Relaxed structures from a DFT study of these cases:
- dicarbonyl(cyclopentadienyl)cobalt adsorbed on bare Ru(0001)
- the reaction CoCp(CO)2 → Co(C5H5)(CO)* + CO* (CoCp(CO)2 = dicarbonyl(cyclopentadienyl)cobalt) on bare Ru(0001)
- the reaction CoCp(CO)2 → C7H4CoO2* + H* (by C-H scission; CoCp(CO)2 = dicarbonyl(cyclopentadienyl)cobalt) on bare Ru(0001)

They can include metastable forms and reference structures, such as a clean host or a free molecule. Learned potentials proposed many of the starting structures, and made any amorphous part.

A slab (C7CoH5O2Ru64), relaxed in r2SCAN+rVV10 with the first 32 atoms held:
79
Lattice="10.788 0 0 -5.394 9.3427 0 0 0 27.5" pbc="T T F"
Ru 0 1.557 6
Ru 2.697 1.557 6
Ru 5.394 1.557 6
Ru 8.091 1.557 6
Ru -1.348 3.893 6
Ru 1.348 3.893 6
Ru 4.045 3.893 6
Ru 6.743 3.893 6
Ru -2.697 6.228 6
Ru 0 6.228 6
Ru 2.697 6.228 6
Ru 5.394 6.228 6
Ru -4.045 8.564 6
Ru -1.348 8.564 6
Ru 1.348 8.564 6
Ru 4.045 8.564 6
Ru 1.348 0.779 8.126
Ru 4.045 0.779 8.126
Ru 6.743 0.779 8.126
Ru 9.44 0.779 8.126
Ru 0 3.114 8.126
Ru 2.697 3.114 8.126
Ru 5.394 3.114 8.126
Ru 8.091 3.114 8.126
Ru -1.348 5.45 8.126
Ru 1.348 5.45 8.126
Ru 4.045 5.45 8.126
Ru 6.743 5.45 8.126
Ru -2.697 7.786 8.126
Ru 0 7.786 8.126
Ru 2.697 7.786 8.126
Ru 5.394 7.786 8.126
Ru 2.708 1.559 10.244
Ru 5.377 1.56 10.246
Ru 1.335 3.904 10.234
Ru 4.044 3.877 10.243
Ru 6.751 3.904 10.235
Ru 4.043 8.563 10.237
Ru -0.007 1.554 10.254
Ru 8.094 1.554 10.253
Ru -1.35 3.896 10.253
Ru -2.7 6.235 10.257
Ru -0.001 6.234 10.257
Ru 2.697 6.224 10.257
Ru 5.388 6.225 10.256
Ru -4.046 8.557 10.254
Ru -1.351 8.59 10.277
Ru 1.345 8.558 10.254
Ru 1.289 0.744 12.315
Ru 6.794 0.746 12.315
Ru 9.435 0.784 12.284
Ru -0.038 3.139 12.284
Ru 8.123 3.137 12.283
Ru 4.041 5.435 12.311
Ru -1.351 5.458 12.302
Ru 1.341 5.457 12.296
Ru 6.743 5.458 12.295
Ru -2.693 7.753 12.305
Ru -0.011 7.754 12.305
Ru 2.707 7.765 12.293
Ru 5.378 7.766 12.292
Ru 2.67 3.167 12.359
Ru 5.414 3.167 12.359
Ru 4.041 0.754 12.515
C 2.584 1.629 13.813
C 5.497 1.624 13.816
O 1.617 1.109 14.417
O 6.464 1.101 14.418
Co 4.044 2.615 14.515
H 4.024 5.43 15.041
C 4.033 4.451 15.502
H 1.861 3.954 15.677
H 6.212 3.984 15.667
C 2.889 3.684 15.867
C 5.189 3.7 15.86
C 3.342 2.472 16.47
C 4.756 2.482 16.467
H 2.709 1.667 16.808
H 5.4 1.685 16.802

A slab (C7CoH5O2Ru64), relaxed in r2SCAN+rVV10 with the first 32 atoms held:
79
Lattice="10.788 0 0 -5.394 9.3427 0 0 0 27.5" pbc="T T F"
Ru 0 1.557 6
Ru 2.697 1.557 6
Ru 5.394 1.557 6
Ru 8.091 1.557 6
Ru -1.348 3.893 6
Ru 1.348 3.893 6
Ru 4.045 3.893 6
Ru 6.743 3.893 6
Ru -2.697 6.228 6
Ru 0 6.228 6
Ru 2.697 6.228 6
Ru 5.394 6.228 6
Ru -4.045 8.564 6
Ru -1.348 8.564 6
Ru 1.348 8.564 6
Ru 4.045 8.564 6
Ru 1.348 0.779 8.126
Ru 4.045 0.779 8.126
Ru 6.743 0.779 8.126
Ru 9.44 0.779 8.126
Ru 0 3.114 8.126
Ru 2.697 3.114 8.126
Ru 5.394 3.114 8.126
Ru 8.091 3.114 8.126
Ru -1.348 5.45 8.126
Ru 1.348 5.45 8.126
Ru 4.045 5.45 8.126
Ru 6.743 5.45 8.126
Ru -2.697 7.786 8.126
Ru 0 7.786 8.126
Ru 2.697 7.786 8.126
Ru 5.394 7.786 8.126
Ru 2.701 1.569 10.245
Ru 5.376 1.568 10.244
Ru 4.037 3.883 10.245
Ru 6.756 3.898 10.235
Ru -1.346 8.55 10.235
Ru 4.041 8.567 10.237
Ru -0.009 1.563 10.255
Ru 8.082 1.56 10.257
Ru -1.347 3.891 10.257
Ru 1.367 3.882 10.277
Ru -2.697 6.229 10.253
Ru 0.003 6.229 10.257
Ru 2.687 6.234 10.255
Ru 5.39 6.236 10.252
Ru -4.054 8.565 10.253
Ru 1.342 8.571 10.257
Ru 1.285 0.75 12.316
Ru 6.722 0.791 12.312
Ru 9.409 0.779 12.294
Ru -0.029 3.141 12.306
Ru 8.094 3.118 12.296
Ru -1.347 5.449 12.303
Ru 1.311 5.463 12.306
Ru 4.039 5.52 12.315
Ru 6.775 5.471 12.282
Ru -2.699 7.747 12.282
Ru -0.001 7.782 12.295
Ru 2.681 7.812 12.294
Ru 5.393 7.786 12.282
Ru 4.072 0.733 12.36
Ru 5.447 3.114 12.36
Ru 2.671 3.129 12.515
C 2.697 1.43 13.816
C 4.148 3.957 13.815
O 1.76 0.859 14.42
O 4.174 5.055 14.419
Co 4.28 2.201 14.515
H 6.716 0.79 15.041
C 5.87 1.283 15.502
H 6.547 3.405 15.667
H -1.032 8.985 15.676
C 4.637 0.669 15.866
C 5.792 2.658 15.861
C 3.809 1.664 16.47
C 4.519 2.887 16.466
H 2.796 1.515 16.807
H 4.147 3.843 16.8

A slab (C7CoH5O2Ru64), relaxed in r2SCAN+rVV10 with the first 32 atoms held:
79
Lattice="10.788 0 0 -5.394 9.3427 0 0 0 27.5" pbc="T T F"
Ru 0 1.557 6
Ru 2.697 1.557 6
Ru 5.394 1.557 6
Ru 8.091 1.557 6
Ru -1.348 3.893 6
Ru 1.348 3.893 6
Ru 4.045 3.893 6
Ru 6.743 3.893 6
Ru -2.697 6.228 6
Ru 0 6.228 6
Ru 2.697 6.228 6
Ru 5.394 6.228 6
Ru -4.045 8.564 6
Ru -1.348 8.564 6
Ru 1.348 8.564 6
Ru 4.045 8.564 6
Ru 1.348 0.779 8.126
Ru 4.045 0.779 8.126
Ru 6.743 0.779 8.126
Ru 9.44 0.779 8.126
Ru 0 3.114 8.126
Ru 2.697 3.114 8.126
Ru 5.394 3.114 8.126
Ru 8.091 3.114 8.126
Ru -1.348 5.45 8.126
Ru 1.348 5.45 8.126
Ru 4.045 5.45 8.126
Ru 6.743 5.45 8.126
Ru -2.697 7.786 8.126
Ru 0 7.786 8.126
Ru 2.697 7.786 8.126
Ru 5.394 7.786 8.126
Ru 5.39 1.544 10.249
Ru -0.001 1.551 10.243
Ru 8.09 1.561 10.248
Ru 6.739 3.891 10.237
Ru -2.684 6.226 10.235
Ru -0.008 6.228 10.223
Ru 5.394 6.234 10.226
Ru 4.04 8.564 10.24
Ru 2.698 1.555 10.255
Ru -1.355 3.899 10.251
Ru 1.358 3.9 10.258
Ru 4.039 3.9 10.26
Ru 2.695 6.22 10.255
Ru -4.047 8.571 10.251
Ru -1.351 8.57 10.267
Ru 1.342 8.562 10.261
Ru 1.346 0.788 12.293
Ru 4.042 0.764 12.301
Ru 6.754 0.758 12.291
Ru 9.432 0.778 12.289
Ru -0.018 3.101 12.295
Ru 2.652 3.074 12.329
Ru 5.405 3.068 12.325
Ru 8.12 3.113 12.29
Ru -1.336 5.435 12.29
Ru 6.771 5.475 12.33
Ru -2.707 7.774 12.308
Ru 0.004 7.79 12.301
Ru 2.683 7.818 12.306
Ru 5.393 7.822 12.31
Ru 1.335 5.441 12.366
Ru 4.035 5.474 12.51
C 5.524 4.713 13.922
C 2.647 4.978 13.902
O 5.517 3.591 14.449
Co 5.632 6.466 14.365
H 5.411 9.26 15.033
O 2.526 4.756 15.057
H -3.003 8.024 15.372
C 5.557 8.263 15.422
C -3.973 7.613 15.616
H 3.469 7.557 15.811
C 4.532 7.375 15.862
C 6.562 6.333 16.188
C 5.153 6.189 16.343
H 7.306 5.585 16.414
H 4.637 5.309 16.694

A slab (C7CoH5O2Ru64), relaxed in r2SCAN+rVV10 with the first 32 atoms held:
79
Lattice="10.788 0 0 -5.394 9.3427 0 0 0 27.5" pbc="T T F"
Ru 0 1.557 6
Ru 2.697 1.557 6
Ru 5.394 1.557 6
Ru 8.091 1.557 6
Ru -1.348 3.893 6
Ru 1.348 3.893 6
Ru 4.045 3.893 6
Ru 6.743 3.893 6
Ru -2.697 6.228 6
Ru 0 6.228 6
Ru 2.697 6.228 6
Ru 5.394 6.228 6
Ru -4.045 8.564 6
Ru -1.348 8.564 6
Ru 1.348 8.564 6
Ru 4.045 8.564 6
Ru 1.348 0.779 8.126
Ru 4.045 0.779 8.126
Ru 6.743 0.779 8.126
Ru 9.44 0.779 8.126
Ru 0 3.114 8.126
Ru 2.697 3.114 8.126
Ru 5.394 3.114 8.126
Ru 8.091 3.114 8.126
Ru -1.348 5.45 8.126
Ru 1.348 5.45 8.126
Ru 4.045 5.45 8.126
Ru 6.743 5.45 8.126
Ru -2.697 7.786 8.126
Ru 0 7.786 8.126
Ru 2.697 7.786 8.126
Ru 5.394 7.786 8.126
Ru 0.009 1.567 10.249
Ru 4.042 3.9 10.223
Ru -2.692 6.233 10.243
Ru 2.706 6.218 10.236
Ru -4.049 8.564 10.248
Ru -1.351 8.569 10.241
Ru 1.344 8.561 10.226
Ru 4.046 8.568 10.238
Ru 2.696 1.564 10.261
Ru 5.4 1.563 10.254
Ru 8.082 1.559 10.26
Ru -1.346 3.893 10.256
Ru 1.342 3.892 10.267
Ru 6.741 3.881 10.257
Ru -0.007 6.226 10.252
Ru 5.386 6.231 10.251
Ru 1.373 0.778 12.292
Ru 4.01 0.775 12.306
Ru 9.485 0.792 12.326
Ru 0.012 3.124 12.302
Ru 2.695 3.109 12.301
Ru 8.103 3.172 12.328
Ru -1.359 5.447 12.292
Ru 4.066 5.446 12.29
Ru 1.354 5.465 12.309
Ru 6.745 5.472 12.294
Ru 2.691 7.748 12.328
Ru -2.699 7.792 12.289
Ru -0.033 7.767 12.31
Ru 5.41 7.762 12.29
Ru 5.396 3.13 12.366
Ru 6.717 0.774 12.512
C 6.441 2.219 13.906
C 2.723 9.215 13.922
Co 1.267 8.23 14.364
O 9.085 0.437 14.45
H -1.259 7.019 15.036
O 6.567 2.432 15.061
H 1 5.58 15.354
C -0.321 7.389 15.423
C 0.872 6.623 15.605
H 4.641 0.204 15.83
C -0.063 8.717 15.871
C 1.857 7.479 16.178
C 1.277 8.77 16.345
H 2.878 7.208 16.398
H 7.176 0.311 16.7

A slab (C7CoH5O2Ru64), relaxed in r2SCAN+rVV10 with the first 32 atoms held:
79
Lattice="10.788 0 0 -5.394 9.3427 0 0 0 27.5" pbc="T T F"
Ru 0 1.557 6
Ru 2.697 1.557 6
Ru 5.394 1.557 6
Ru 8.091 1.557 6
Ru -1.348 3.893 6
Ru 1.348 3.893 6
Ru 4.045 3.893 6
Ru 6.743 3.893 6
Ru -2.697 6.228 6
Ru 0 6.228 6
Ru 2.697 6.228 6
Ru 5.394 6.228 6
Ru -4.045 8.564 6
Ru -1.348 8.564 6
Ru 1.348 8.564 6
Ru 4.045 8.564 6
Ru 1.348 0.779 8.126
Ru 4.045 0.779 8.126
Ru 6.743 0.779 8.126
Ru 9.44 0.779 8.126
Ru 0 3.114 8.126
Ru 2.697 3.114 8.126
Ru 5.394 3.114 8.126
Ru 8.091 3.114 8.126
Ru -1.348 5.45 8.126
Ru 1.348 5.45 8.126
Ru 4.045 5.45 8.126
Ru 6.743 5.45 8.126
Ru -2.697 7.786 8.126
Ru 0 7.786 8.126
Ru 2.697 7.786 8.126
Ru 5.394 7.786 8.126
Ru 5.378 1.552 10.231
Ru 1.355 3.904 10.244
Ru 6.744 3.903 10.249
Ru -2.7 6.226 10.247
Ru -0.004 6.234 10.243
Ru 2.696 6.219 10.243
Ru 1.346 8.569 10.243
Ru 4.051 8.571 10.248
Ru -0.008 1.545 10.253
Ru 2.686 1.556 10.256
Ru 8.091 1.557 10.253
Ru -1.351 3.899 10.255
Ru 4.047 3.891 10.264
Ru 5.393 6.232 10.252
Ru -4.061 8.573 10.261
Ru -1.343 8.572 10.252
Ru 1.372 0.749 12.305
Ru 4.023 0.776 12.298
Ru 2.719 3.127 12.293
Ru 5.39 3.113 12.3
Ru 0.042 3.16 12.317
Ru 8.06 3.155 12.332
Ru 1.344 5.45 12.278
Ru 4.046 5.436 12.292
Ru -1.361 5.49 12.29
Ru 6.739 5.473 12.296
Ru 2.698 7.737 12.314
Ru -2.7 7.787 12.298
Ru -0.04 7.776 12.293
Ru 5.427 7.782 12.308
Ru 6.711 0.807 12.374
Ru 9.416 0.791 12.517
C -1.129 2.196 13.943
C 2.418 9.277 13.882
Co 7.919 1.716 14.51
O -0.222 2.826 14.489
O 2.451 8.189 14.471
H 5.645 3.424 14.942
C 6.418 2.848 15.436
H 8.103 4.306 15.6
H 5.485 0.831 15.651
C 6.323 1.485 15.84
C 7.706 3.322 15.804
C 7.542 1.127 16.487
C 8.395 2.254 16.462
H 9.409 2.296 16.827
H 7.789 0.148 16.866

A slab (C7CoH5O2Ru64), relaxed in r2SCAN+rVV10 with the first 32 atoms held:
79
Lattice="10.788 0 0 -5.394 9.3427 0 0 0 27.5" pbc="T T F"
Ru 0 1.557 6
Ru 2.697 1.557 6
Ru 5.394 1.557 6
Ru 8.091 1.557 6
Ru -1.348 3.893 6
Ru 1.348 3.893 6
Ru 4.045 3.893 6
Ru 6.743 3.893 6
Ru -2.697 6.228 6
Ru 0 6.228 6
Ru 2.697 6.228 6
Ru 5.394 6.228 6
Ru -4.045 8.564 6
Ru -1.348 8.564 6
Ru 1.348 8.564 6
Ru 4.045 8.564 6
Ru 1.348 0.779 8.126
Ru 4.045 0.779 8.126
Ru 6.743 0.779 8.126
Ru 9.44 0.779 8.126
Ru 0 3.114 8.126
Ru 2.697 3.114 8.126
Ru 5.394 3.114 8.126
Ru 8.091 3.114 8.126
Ru -1.348 5.45 8.126
Ru 1.348 5.45 8.126
Ru 4.045 5.45 8.126
Ru 6.743 5.45 8.126
Ru -2.697 7.786 8.126
Ru 0 7.786 8.126
Ru 2.697 7.786 8.126
Ru 5.394 7.786 8.126
Ru 0.001 1.563 10.227
Ru 2.71 1.555 10.235
Ru 5.386 1.557 10.223
Ru -1.353 3.893 10.24
Ru -2.699 6.232 10.248
Ru -0.001 6.222 10.243
Ru 5.39 6.216 10.248
Ru -4.049 8.563 10.238
Ru 8.089 1.549 10.256
Ru 1.347 3.899 10.251
Ru 4.043 3.899 10.266
Ru 6.736 3.891 10.26
Ru 2.697 6.226 10.253
Ru -1.356 8.57 10.251
Ru 1.357 8.572 10.259
Ru 4.039 8.571 10.26
Ru 1.375 0.805 12.334
Ru 4.056 0.764 12.291
Ru -0.002 3.15 12.31
Ru 2.688 3.104 12.307
Ru 5.398 3.118 12.301
Ru 8.077 3.146 12.306
Ru 4.042 5.435 12.301
Ru 6.753 5.429 12.291
Ru -1.356 5.451 12.289
Ru 1.345 5.459 12.292
Ru 2.651 7.746 12.332
Ru 5.406 7.739 12.325
Ru -2.669 7.783 12.291
Ru -0.02 7.772 12.295
Ru 6.729 0.772 12.365
Ru 9.426 0.802 12.503
C 0.147 0.041 13.923
C 8.043 0.261 13.889
Co 0.217 1.794 14.367
O 5.528 8.261 14.448
O 7.927 0.024 15.042
H -0.068 4.582 15.032
H 2.328 3.398 15.392
C 0.095 3.589 15.423
C 1.366 2.967 15.628
H 8.808 2.837 15.794
C -0.914 2.679 15.854
C 1.135 1.682 16.198
C -0.272 1.506 16.34
H 1.893 0.95 16.433
H 10.016 0.615 16.687

A slab (C7CoH5O2Ru64), relaxed in r2SCAN+rVV10 with the first 32 atoms held:
79
Lattice="10.788 0 0 -5.394 9.3427 0 0 0 27.5" pbc="T T F"
Ru 0 1.557 6
Ru 2.697 1.557 6
Ru 5.394 1.557 6
Ru 8.091 1.557 6
Ru -1.348 3.893 6
Ru 1.348 3.893 6
Ru 4.045 3.893 6
Ru 6.743 3.893 6
Ru -2.697 6.228 6
Ru 0 6.228 6
Ru 2.697 6.228 6
Ru 5.394 6.228 6
Ru -4.045 8.564 6
Ru -1.348 8.564 6
Ru 1.348 8.564 6
Ru 4.045 8.564 6
Ru 1.348 0.779 8.126
Ru 4.045 0.779 8.126
Ru 6.743 0.779 8.126
Ru 9.44 0.779 8.126
Ru 0 3.114 8.126
Ru 2.697 3.114 8.126
Ru 5.394 3.114 8.126
Ru 8.091 3.114 8.126
Ru -1.348 5.45 8.126
Ru 1.348 5.45 8.126
Ru 4.045 5.45 8.126
Ru 6.743 5.45 8.126
Ru -2.697 7.786 8.126
Ru 0 7.786 8.126
Ru 2.697 7.786 8.126
Ru 5.394 7.786 8.126
Ru 2.697 1.539 10.223
Ru -1.346 3.891 10.24
Ru 1.348 3.896 10.241
Ru 4.037 3.893 10.248
Ru -2.704 6.229 10.238
Ru -0.005 6.235 10.226
Ru 2.695 6.229 10.249
Ru 5.396 6.228 10.248
Ru -0.001 1.56 10.264
Ru 5.391 1.561 10.256
Ru 8.087 1.56 10.256
Ru 6.743 3.902 10.253
Ru -4.047 8.566 10.265
Ru -1.348 8.56 10.252
Ru 1.346 8.574 10.268
Ru 4.044 8.57 10.26
Ru 1.345 0.778 12.289
Ru 4.046 0.766 12.289
Ru 6.724 0.804 12.299
Ru 9.447 0.802 12.302
Ru -0.001 3.109 12.304
Ru 2.691 3.12 12.302
Ru 5.4 3.126 12.309
Ru 8.083 3.098 12.301
Ru 6.715 5.455 12.302
Ru -2.713 7.804 12.3
Ru -0.026 7.823 12.291
Ru 2.698 7.833 12.325
Ru 5.424 7.804 12.294
Ru 1.346 5.424 12.353
Ru 4.07 5.414 12.377
Ru -1.356 5.457 12.441
C 2.7 6.14 13.879
C -1.309 5.462 14.306
Co 2.664 4.41 14.392
O 2.69 7.277 14.403
H 2.662 1.607 15.049
C 2.649 2.61 15.447
O -1.268 5.454 15.461
H 0.463 3.079 15.574
H 4.822 3.1 15.653
C 1.486 3.383 15.741
C 3.791 3.393 15.787
C 1.911 4.631 16.285
C 3.333 4.635 16.316
H 1.262 5.444 16.571
H 3.957 5.458 16.628

A slab (C7CoH5O2Ru64), relaxed in r2SCAN+rVV10 with the first 32 atoms held:
79
Lattice="10.788 0 0 -5.394 9.3427 0 0 0 27.5" pbc="T T F"
Ru 0 1.557 6
Ru 2.697 1.557 6
Ru 5.394 1.557 6
Ru 8.091 1.557 6
Ru -1.348 3.893 6
Ru 1.348 3.893 6
Ru 4.045 3.893 6
Ru 6.743 3.893 6
Ru -2.697 6.228 6
Ru 0 6.228 6
Ru 2.697 6.228 6
Ru 5.394 6.228 6
Ru -4.045 8.564 6
Ru -1.348 8.564 6
Ru 1.348 8.564 6
Ru 4.045 8.564 6
Ru 1.348 0.779 8.126
Ru 4.045 0.779 8.126
Ru 6.743 0.779 8.126
Ru 9.44 0.779 8.126
Ru 0 3.114 8.126
Ru 2.697 3.114 8.126
Ru 5.394 3.114 8.126
Ru 8.091 3.114 8.126
Ru -1.348 5.45 8.126
Ru 1.348 5.45 8.126
Ru 4.045 5.45 8.126
Ru 6.743 5.45 8.126
Ru -2.697 7.786 8.126
Ru 0 7.786 8.126
Ru 2.697 7.786 8.126
Ru 5.394 7.786 8.126
Ru 8.082 1.55 10.249
Ru 2.693 1.57 10.246
Ru 5.397 1.556 10.239
Ru 4.036 3.893 10.242
Ru 6.751 3.903 10.218
Ru -2.702 6.232 10.25
Ru -1.347 8.547 10.223
Ru 1.35 8.572 10.241
Ru 4.039 8.565 10.234
Ru -0.005 1.562 10.268
Ru -1.346 3.893 10.262
Ru 1.372 3.886 10.264
Ru -0.001 6.225 10.255
Ru 2.69 6.228 10.269
Ru 5.388 6.237 10.261
Ru -4.056 8.566 10.254
Ru 1.295 0.746 12.335
Ru 4.037 0.754 12.293
Ru 9.407 0.766 12.314
Ru 5.416 3.135 12.308
Ru 8.085 3.142 12.297
Ru -0.019 3.155 12.321
Ru -1.356 5.468 12.302
Ru 1.307 5.46 12.301
Ru 4.038 5.523 12.339
Ru 6.775 5.475 12.279
Ru -2.701 7.753 12.277
Ru -0.011 7.77 12.276
Ru 2.679 7.817 12.294
Ru 5.389 7.794 12.285
Ru 6.702 0.783 12.415
Ru 2.656 3.133 12.537
H -1.364 2.36 13.376
C 2.573 1.552 13.927
C 4.054 3.984 13.889
C 6.076 1.119 14.373
Co 4.266 2.186 14.392
O 1.688 0.91 14.497
O 4.154 5.061 14.49
H -0.719 8.758 14.844
H 6.894 3.161 14.866
C 5.044 0.401 15.097
C 6.205 2.362 15.11
C 4.554 1.189 16.188
C 5.276 2.404 16.198
H 3.769 0.9 16.871
H 5.151 3.223 16.889
